Relaxed structures from a DFT study of an adlayer of tmeda on Co/Si-terminated CoSi2(110)

They can include metastable forms and reference structures, such as a clean host or a free molecule. Learned potentials proposed many of the starting structures, and made any amorphous part.

A slab (18 C, 30 Co, 48 H, 6 N and 60 Si atoms), relaxed in rev-vdW-DF2 with the first 54 atoms held:
162
Lattice="11.3475 0 0 -3.7825 10.6985 0 0 0 27.5" pbc="T T F"
Co 0 0 6
Si 6.935 0.446 6
Si 9.456 1.337 6
Co 5.043 1.783 6
Si 0.63 2.229 6
Si 3.152 3.12 6
Co -1.261 3.566 6
Si 5.674 4.012 6
Si 8.195 4.904 6
Co 3.783 5.349 6
Si -0.63 5.795 6
Si 1.891 6.687 6
Co -2.522 7.132 6
Si 4.413 7.578 6
Si 6.935 8.47 6
Co 2.522 8.915 6
Si -1.891 9.361 6
Si 0.63 10.253 6
Si 1.261 0.446 7.891
Co 8.195 0.892 7.891
Si 3.783 1.337 7.891
Si 6.304 2.229 7.891
Co 1.891 2.675 7.891
Si 8.826 3.12 7.891
Si 0 4.012 7.891
Co 6.935 4.458 7.891
Si 2.522 4.904 7.891
Si 5.043 5.795 7.891
Co 0.63 6.241 7.891
Si 7.565 6.687 7.891
Si -1.261 7.578 7.891
Co 5.674 8.024 7.891
Si 1.261 8.47 7.891
Si 3.782 9.361 7.891
Co -0.63 9.807 7.891
Si 6.304 10.253 7.891
Co 0 0 9.783
Si 6.935 0.446 9.783
Si 9.456 1.337 9.783
Co 5.043 1.783 9.783
Si 0.63 2.229 9.783
Si 3.152 3.12 9.783
Co -1.261 3.566 9.783
Si 5.674 4.012 9.783
Si 8.195 4.904 9.783
Co 3.783 5.349 9.783
Si -0.63 5.795 9.783
Si 1.891 6.687 9.783
Co -2.522 7.132 9.783
Si 4.413 7.578 9.783
Si 6.935 8.47 9.783
Co 2.522 8.915 9.783
Si -1.891 9.361 9.783
Si 0.63 10.253 9.783
Co 1.874 2.723 11.629
Co 6.928 4.461 11.612
Co 0.646 6.194 11.616
Co 5.676 8.005 11.63
Si 3.797 9.373 11.649
Si 1.255 0.475 11.678
Co 8.216 0.924 11.662
Si 3.758 1.368 11.669
Si 6.295 2.251 11.672
Si 7.572 6.676 11.678
Si -1.249 7.546 11.681
Si 1.26 8.434 11.661
Co -0.649 9.799 11.711
Si 6.319 10.236 11.672
Si 8.855 3.169 11.76
Si -0.07 3.992 11.791
Si 2.594 4.931 11.787
Si 5.011 5.766 11.763
Si 0.726 10.304 13.424
Co 0.006 0.013 13.539
Si 6.886 0.43 13.463
Si 9.511 1.351 13.474
Co 5.031 1.826 13.527
Si 1.837 6.67 13.534
Co 8.833 7.066 13.528
Si 4.437 7.619 13.481
Si 6.963 8.475 13.532
Co 2.54 8.896 13.504
Si 0.684 2.228 13.553
Si 3.106 3.117 13.554
Si 5.741 4.04 13.574
Si 8.093 4.865 13.57
Si -0.562 5.833 13.554
Si -1.94 9.306 13.596
Co 10.058 3.578 13.801
Co 3.809 5.392 13.805
H 7.762 2.029 15.563
H -0.013 7.663 15.928
H -2.75 7.819 15.947
H 0.622 4.536 16.046
H 6.12 5.628 16.047
H 5.387 7.24 15.956
H 0.809 9.235 15.979
H 3.38 0.499 16.13
N -1.275 3.613 16.147
N 4.001 5.654 16.134
H 3.015 7.516 16.092
H 3.904 10.167 16.059
H 3.1 3.751 16.24
N -1.292 9.312 16.204
H 1.631 0.54 16.344
H 0.668 2.77 16.256
H 8.373 4.883 16.337
H -1.407 5.705 16.31
H 10.068 1.542 16.373
C -0.008 8.647 16.422
H 5.66 0.874 16.461
H 4.829 3.775 16.542
H 1.964 6.136 16.485
C 5.317 6.261 16.453
C 2.543 0.009 16.649
C 8.014 2.182 16.636
C 0.144 3.688 16.555
C 2.961 6.568 16.648
C 9.413 4.818 16.683
C 9.514 2.396 16.796
C 3.893 4.308 16.768
C -2.371 8.464 16.769
H 7.555 10.087 16.828
H 7.468 3.085 16.954
H 5.364 10.475 17.034
C 4.269 10.474 17.065
H 6.918 8.54 17.388
C 7.815 9.198 17.422
C 6.079 1.039 17.479
N 7.536 1.079 17.476
H 5.428 6.394 17.542
H -1.928 7.786 17.523
H 0.186 8.513 17.509
H 2.674 0.091 17.745
H 0.221 3.812 17.657
H 3.113 6.774 17.723
H 9.44 4.81 17.793
H 3.95 9.713 17.795
H 5.673 1.982 17.868
H 9.735 2.447 17.883
H 5.735 0.22 18.131
C 3.537 4.243 18.26
H 6.216 4.289 18.351
H 2.518 4.639 18.396
H 3.476 3.156 18.523
H 0.063 0.917 18.558
N -3.216 9.595 18.8
C 11.187 0.079 19.233
N 4.404 4.969 19.185
C 5.721 4.369 19.329
H 6.301 10.637 19.26
H 8.518 7.616 19.418
C 7.931 8.493 19.727
H 5.681 3.351 19.78
H 6.86 8.182 19.79
H 6.347 5.005 19.972
H 0.169 0.359 20.246
H 2.808 5.653 20.369
C 3.766 5.124 20.483
H -3.083 8.786 20.733
H 3.566 4.147 20.983
H 4.412 5.718 21.145

A slab (18 C, 30 Co, 48 H, 6 N and 60 Si atoms), relaxed in rev-vdW-DF2 with the first 54 atoms held:
162
Lattice="11.3475 0 0 -3.7825 10.6985 0 0 0 27.5" pbc="T T F"
Co 0 0 6
Si 6.935 0.446 6
Si 9.456 1.337 6
Co 5.043 1.783 6
Si 0.63 2.229 6
Si 3.152 3.12 6
Co -1.261 3.566 6
Si 5.674 4.012 6
Si 8.195 4.904 6
Co 3.783 5.349 6
Si -0.63 5.795 6
Si 1.891 6.687 6
Co -2.522 7.132 6
Si 4.413 7.578 6
Si 6.935 8.47 6
Co 2.522 8.915 6
Si -1.891 9.361 6
Si 0.63 10.253 6
Si 1.261 0.446 7.891
Co 8.195 0.892 7.891
Si 3.783 1.337 7.891
Si 6.304 2.229 7.891
Co 1.891 2.675 7.891
Si 8.826 3.12 7.891
Si 0 4.012 7.891
Co 6.935 4.458 7.891
Si 2.522 4.904 7.891
Si 5.043 5.795 7.891
Co 0.63 6.241 7.891
Si 7.565 6.687 7.891
Si -1.261 7.578 7.891
Co 5.674 8.024 7.891
Si 1.261 8.47 7.891
Si 3.782 9.361 7.891
Co -0.63 9.807 7.891
Si 6.304 10.253 7.891
Co 0 0 9.783
Si 6.935 0.446 9.783
Si 9.456 1.337 9.783
Co 5.043 1.783 9.783
Si 0.63 2.229 9.783
Si 3.152 3.12 9.783
Co -1.261 3.566 9.783
Si 5.674 4.012 9.783
Si 8.195 4.904 9.783
Co 3.783 5.349 9.783
Si -0.63 5.795 9.783
Si 1.891 6.687 9.783
Co -2.522 7.132 9.783
Si 4.413 7.578 9.783
Si 6.935 8.47 9.783
Co 2.522 8.915 9.783
Si -1.891 9.361 9.783
Si 0.63 10.253 9.783
Co 8.206 0.913 11.609
Co 1.872 2.72 11.632
Co 6.935 4.469 11.603
Co 0.64 6.195 11.632
Co 5.678 8.002 11.614
Si 1.248 0.475 11.685
Si 3.763 1.373 11.671
Si 6.311 2.24 11.668
Si 7.576 6.686 11.69
Si -1.253 7.552 11.688
Si 1.272 8.429 11.671
Si 3.796 9.376 11.663
Co -0.644 9.803 11.737
Si 6.306 10.234 11.673
Si 8.852 3.154 11.762
Si -0.075 3.985 11.795
Si 2.588 4.931 11.786
Si 5.006 5.772 11.757
Si 0.8 10.307 13.386
Co 11.315 0.032 13.532
Si 9.403 1.308 13.503
Co 5.06 1.833 13.518
Si 3.121 3.103 13.54
Si 5.754 4.049 13.533
Si 1.851 6.694 13.541
Co 8.828 7.089 13.544
Si 4.491 7.603 13.509
Co 2.571 8.895 13.523
Si 6.971 0.467 13.558
Si 0.672 2.239 13.555
Si 8.106 4.878 13.572
Si -0.593 5.812 13.55
Si 6.917 8.466 13.578
Si -1.996 9.325 13.577
Co 10.038 3.529 13.804
Co 3.802 5.361 13.799
H 3.827 0.528 15.842
H 7.724 3.122 15.931
H 1.71 5.417 15.937
H 2.132 1.051 15.957
H 0.606 8.99 15.981
H 8.873 0.815 16.063
N 3.806 5.376 16.085
H 4.649 3.435 16.236
N 9.812 3.391 16.177
H 5.822 4.768 16.192
H 9.065 5.361 16.244
H 5.074 7.071 16.192
H 3.325 7.427 16.232
N -1.355 9.679 16.195
H -0.51 5.237 16.294
H -0.579 7.713 16.277
H 3.764 9.688 16.315
H -3.435 9.943 16.334
C 2.88 0.359 16.374
H -0.406 1.605 16.378
H 0.525 3.109 16.415
H 2.402 3.857 16.371
H 8.371 7.464 16.388
C 4.849 4.456 16.595
C 2.468 4.936 16.579
C 4.104 6.735 16.581
C -0.297 8.737 16.557
C -0.406 2.638 16.748
C 8.498 2.858 16.671
C -1.443 4.782 16.651
C 8.46 1.356 16.932
C -2.617 9.513 16.946
N 7.103 0.865 17.14
C 3.342 10.113 17.239
C 8.405 8.075 17.311
H 2.317 9.734 17.36
H 3.026 0.582 17.454
H 8.263 3.386 17.617
H 7.123 5.858 17.617
H -0.057 8.775 17.643
H 4.871 4.475 17.697
H 4.15 6.752 17.684
H 9.097 1.1 17.814
H -1.476 4.818 17.76
H -0.442 2.639 17.857
H -2.542 10.114 17.876
C 2.088 5.269 18.026
H -2.125 7.669 17.954
N 7.123 7.921 17.999
H 3.952 9.756 18.103
H 6.331 2.54 18.174
H 3.088 2.801 18.207
H 1.032 4.933 18.164
H 2.07 6.363 18.151
C 6.451 1.455 18.298
H 5.448 1.017 18.41
C 7.013 6.547 18.465
H 6.858 9.878 18.758
H 6.031 6.377 18.927
N 2.942 4.716 19.078
C 6.931 8.841 19.11
H 7.017 1.271 19.244
C 2.824 3.268 19.166
H 7.802 6.297 19.215
H 1.792 2.943 19.435
H 5.984 8.594 19.613
H 3.516 2.885 19.931
H 7.748 8.779 19.869
H 2.801 6.424 20.291
C 2.646 5.337 20.359
H 1.596 5.157 20.69
H 3.32 4.938 21.131

A slab (30 Co and 60 Si atoms), relaxed in rev-vdW-DF2 with the first 54 atoms held:
90
Lattice="11.3475 0 0 -3.7825 10.6985 0 0 0 27.5" pbc="T T F"
Co 0 0 6
Si 6.935 0.446 6
Si 9.456 1.337 6
Co 5.043 1.783 6
Si 0.63 2.229 6
Si 3.152 3.12 6
Co -1.261 3.566 6
Si 5.674 4.012 6
Si 8.195 4.904 6
Co 3.783 5.349 6
Si -0.63 5.795 6
Si 1.891 6.687 6
Co -2.522 7.132 6
Si 4.413 7.578 6
Si 6.935 8.47 6
Co 2.522 8.915 6
Si -1.891 9.361 6
Si 0.63 10.253 6
Si 1.261 0.446 7.891
Co 8.195 0.892 7.891
Si 3.783 1.337 7.891
Si 6.304 2.229 7.891
Co 1.891 2.675 7.891
Si 8.826 3.12 7.891
Si 0 4.012 7.891
Co 6.935 4.458 7.891
Si 2.522 4.904 7.891
Si 5.043 5.795 7.891
Co 0.63 6.241 7.891
Si 7.565 6.687 7.891
Si -1.261 7.578 7.891
Co 5.674 8.024 7.891
Si 1.261 8.47 7.891
Si 3.782 9.361 7.891
Co -0.63 9.807 7.891
Si 6.304 10.253 7.891
Co 0 0 9.783
Si 6.935 0.446 9.783
Si 9.456 1.337 9.783
Co 5.043 1.783 9.783
Si 0.63 2.229 9.783
Si 3.152 3.12 9.783
Co -1.261 3.566 9.783
Si 5.674 4.012 9.783
Si 8.195 4.904 9.783
Co 3.783 5.349 9.783
Si -0.63 5.795 9.783
Si 1.891 6.687 9.783
Co -2.522 7.132 9.783
Si 4.413 7.578 9.783
Si 6.935 8.47 9.783
Co 2.522 8.915 9.783
Si -1.891 9.361 9.783
Si 0.63 10.253 9.783
Co 8.195 0.892 11.612
Co 6.935 4.457 11.613
Co 5.673 8.024 11.613
Si 1.247 0.441 11.693
Si 3.797 1.342 11.694
Si 6.303 2.228 11.695
Co 1.892 2.675 11.676
Si 8.827 3.12 11.695
Si -0.014 4.008 11.693
Si 2.537 4.906 11.694
Si 5.042 5.795 11.695
Co 0.631 6.241 11.683
Si 7.566 6.686 11.695
Si -1.275 7.575 11.693
Si 1.275 8.475 11.693
Si 3.782 9.363 11.695
Co -0.63 9.807 11.677
Si 6.306 10.252 11.694
Si 0.574 2.21 13.503
Si 3.209 3.137 13.505
Si -0.698 5.774 13.5
Si 1.957 6.708 13.501
Si -1.949 9.344 13.503
Si 0.688 10.271 13.504
Si 6.996 0.47 13.562
Si 9.395 1.314 13.559
Co 5.066 1.79 13.565
Co 10.066 3.557 13.566
Si 5.733 4.034 13.558
Si 8.136 4.881 13.56
Co 3.805 5.354 13.566
Co 8.803 7.127 13.565
Si 4.472 7.6 13.559
Si 6.874 8.448 13.559
Co 2.543 8.925 13.565
Co 7.543 10.692 13.565
